Relaxed structures: Cmce Ga(111) on P42/nmc ZrO2(100)

3 cells of Ga(111) on 4 of ZrO2(100), with [10-1] along [011]; the film is strained by +0.2% and −4.1% in the plane and +1.6% along its normal. The learned potential PET-MAD placed the film on the substrate, for up to three pairs of terminations. DFT then relaxed up to 6 Å on each side of the interface, with the rest of the substrate held and the rest of the film rigid, and the same atoms of each slab alone.

The interface (Ga48O88Zr44), relaxed in r2SCAN+rVV10:
180
Lattice="3.5958 5.2012 0 -10.7875 5.2012 0 0 0 44.8" pbc="T T F"
O -1.799 0.977 7.29
O -5.395 3.428 7.345
O -1.799 3.429 7.345
O 1.797 3.428 7.345
O -8.991 6.178 7.29
O -5.395 6.178 7.29
O -1.799 6.178 7.29
O -5.395 8.63 7.345
Zr -3.596 2.107 7.629
Zr 0 2.107 7.629
Zr -7.192 7.308 7.629
Zr -3.596 7.309 7.629
Zr -8.989 4.759 8.895
Zr -5.393 4.759 8.895
Zr -1.797 4.759 8.895
Zr 1.799 4.759 8.895
O 0.001 0.749 9.149
O -7.19 5.95 9.149
O -3.594 5.95 9.149
O 0.001 5.95 9.149
O -3.597 3.389 9.182
O -0.001 3.389 9.182
O -7.193 8.59 9.182
O -3.597 8.59 9.182
O -5.396 4.185 10.959
O -1.8 4.185 10.959
O 1.796 4.185 10.959
O -5.396 9.386 10.959
O -1.797 1.598 11.113
Zr -3.593 2.546 11.116
Zr 0.003 2.546 11.116
O -8.989 6.799 11.113
O -5.393 6.799 11.113
O -1.797 6.799 11.113
Zr -7.189 7.747 11.116
Zr -3.593 7.747 11.116
O 0 1.041 12.801
O -7.192 3.642 12.801
O -3.596 3.642 12.801
O 0 3.642 12.801
Zr -8.99 5.201 12.801
Zr -5.394 5.201 12.801
Zr -1.798 5.201 12.801
Zr 1.798 5.201 12.801
O -7.192 6.242 12.801
O -3.596 6.242 12.801
O 0 6.242 12.801
O -7.192 8.843 12.801
O -1.798 1.56 14.599
Zr -3.596 2.601 14.599
Zr 0 2.601 14.599
O -5.394 4.16 14.599
O -1.798 4.16 14.599
O 1.798 4.16 14.599
O -8.99 6.761 14.599
O -5.394 6.761 14.599
O -1.798 6.761 14.599
Zr -7.192 7.802 14.599
Zr -3.596 7.802 14.599
O -5.394 9.361 14.599
O 0 1.041 16.397
O -7.192 3.642 16.397
O -3.596 3.642 16.397
O 0 3.642 16.397
Zr -8.99 5.201 16.397
Zr -5.394 5.201 16.397
Zr -1.798 5.201 16.397
Zr 1.798 5.201 16.397
O -7.192 6.242 16.397
O -3.596 6.242 16.397
O 0 6.242 16.397
O -7.192 8.843 16.397
O -1.798 1.56 18.195
Zr -3.596 2.601 18.195
Zr 0 2.601 18.195
O -5.394 4.16 18.195
O -1.798 4.16 18.195
O 1.798 4.16 18.195
O -8.99 6.761 18.195
O -5.394 6.761 18.195
O -1.798 6.761 18.195
Zr -7.192 7.802 18.195
Zr -3.596 7.802 18.195
O -5.394 9.361 18.195
O 0 1.041 19.993
O -7.192 3.642 19.993
O -3.596 3.642 19.993
O 0 3.642 19.993
Zr -8.99 5.201 19.993
Zr -5.394 5.201 19.993
Zr -1.798 5.201 19.993
Zr 1.798 5.201 19.993
O -7.192 6.242 19.993
O -3.596 6.242 19.993
O 0 6.242 19.993
O -7.192 8.843 19.993
Zr -3.609 2.564 21.726
Zr 0.003 2.56 21.744
O -8.979 6.796 21.744
O -1.803 6.775 21.71
Zr -3.596 7.767 21.719
O -1.81 1.561 21.786
O -5.381 4.165 21.802
O -1.772 4.172 21.788
O 1.807 4.172 21.822
O -5.39 6.768 21.773
Zr -7.179 7.795 21.762
O -5.441 9.388 21.789
O -7.272 3.583 23.526
O -3.521 3.592 23.55
O 0.015 0.948 23.553
O -0.05 3.592 23.607
O -7.2 6.154 23.588
O -3.526 6.18 23.602
O -0.085 6.185 23.607
Zr -8.979 5.036 23.741
Zr -1.806 5.003 23.705
Zr -5.381 5.071 23.704
Zr 1.784 5.102 23.709
O -7.127 8.786 23.663
O -1.812 1.395 25.21
Zr -3.639 2.436 25.224
Zr 0.003 2.379 25.23
O -5.408 3.743 25.232
Zr -3.562 7.629 25.193
O -9.006 6.545 25.316
O -5.378 6.568 25.262
Zr -7.205 7.53 25.267
O 1.757 3.896 25.433
O -1.915 3.891 25.525
O -5.182 9.11 25.542
O -1.801 6.423 25.566
Ga -2.171 5.106 27.056
Ga -8.267 4.217 27.421
Ga 1.694 4.294 27.372
Ga -6.755 6.254 28.004
Ga -2.23 1.467 28.075
Ga -4.263 2.917 28.144
Ga 0.019 2.479 28.154
Ga -4.427 5.49 28.205
Ga -6.957 8.755 28.327
Ga -3.124 7.699 28.523
Ga -0.527 4.876 28.855
Ga -9.312 5.93 28.98
Ga -4.892 3.904 30.379
Ga -7.372 7.203 30.401
Ga -1.181 2.706 30.57
Ga 1.068 5.714 30.638
Ga -3.608 6.192 30.76
Ga -6.087 9.46 30.954
Ga -3.759 8.734 31.229
Ga 0.949 1.733 31.378
Ga -1.46 5.197 31.39
Ga -3.7 2.393 31.931
Ga 2.248 3.949 31.869
Ga -6.072 5.752 31.888
Ga -1.768 3.425 33.376
Ga -10.158 5.158 33.376
Ga -4.165 6.892 33.376
Ga -6.393 3.942 33.807
Ga -0.4 5.676 33.807
Ga -8.79 7.41 33.807
Ga -4.178 3.117 34.485
Ga 1.815 4.85 34.485
Ga -6.575 6.584 34.485
Ga -0.486 1.897 34.814
Ga -2.883 5.364 34.814
Ga -5.281 8.832 34.814
Ga 1.499 2.978 36.267
Ga -6.891 4.711 36.267
Ga -0.898 6.445 36.267
Ga -3.165 3.76 37.097
Ga 2.828 5.494 37.097
Ga -5.562 7.227 37.097
Ga -0.932 2.792 37.306
Ga -9.322 4.526 37.306
Ga -3.329 6.26 37.306
Ga -5.526 3.182 37.581
Ga 0.467 4.916 37.581
Ga -7.923 6.65 37.581

The strained slab of Cmce Ga(111) alone (Ga48), relaxed in r2SCAN+rVV10:
48
Lattice="3.5958 5.2012 0 -10.7875 5.2012 0 0 0 24" pbc="T T F"
Ga -2.215 6.199 6.652
Ga 0.047 2.68 7.64
Ga -4.467 2.984 7.554
Ga -8.101 4.224 7.644
Ga 1.592 4.661 7.609
Ga -2.268 1.951 7.719
Ga -6.744 6.381 7.744
Ga -4.405 5.495 7.799
Ga -6.925 8.929 7.876
Ga -1.032 4.864 8.521
Ga -9.261 6.234 8.659
Ga -3.133 7.661 8.704
Ga -4.915 3.885 10.057
Ga 1.047 5.663 10.074
Ga -7.354 7.383 10.149
Ga -1.26 2.713 10.394
Ga -6.044 9.599 10.551
Ga -3.662 6.053 10.659
Ga -3.807 8.719 11.045
Ga 0.941 1.835 11.115
Ga -1.369 5.261 11.116
Ga -3.687 2.369 11.6
Ga 2.262 4.12 11.595
Ga -6.13 5.795 11.604
Ga -1.771 3.47 13.089
Ga -10.161 5.203 13.089
Ga -4.168 6.937 13.089
Ga -6.396 3.987 13.52
Ga -0.403 5.721 13.52
Ga -8.793 7.455 13.52
Ga -4.181 3.162 14.199
Ga 1.812 4.896 14.199
Ga -6.578 6.629 14.199
Ga -0.489 1.942 14.528
Ga -2.887 5.409 14.528
Ga -5.284 8.877 14.528
Ga 1.496 3.023 15.981
Ga -6.895 4.757 15.981
Ga -0.901 6.49 15.981
Ga -3.168 3.805 16.81
Ga 2.825 5.539 16.81
Ga -5.566 7.273 16.81
Ga -0.935 2.838 17.02
Ga -9.325 4.571 17.02
Ga -3.332 6.305 17.02
Ga -5.529 3.228 17.295
Ga 0.464 4.962 17.295
Ga -7.926 6.695 17.295
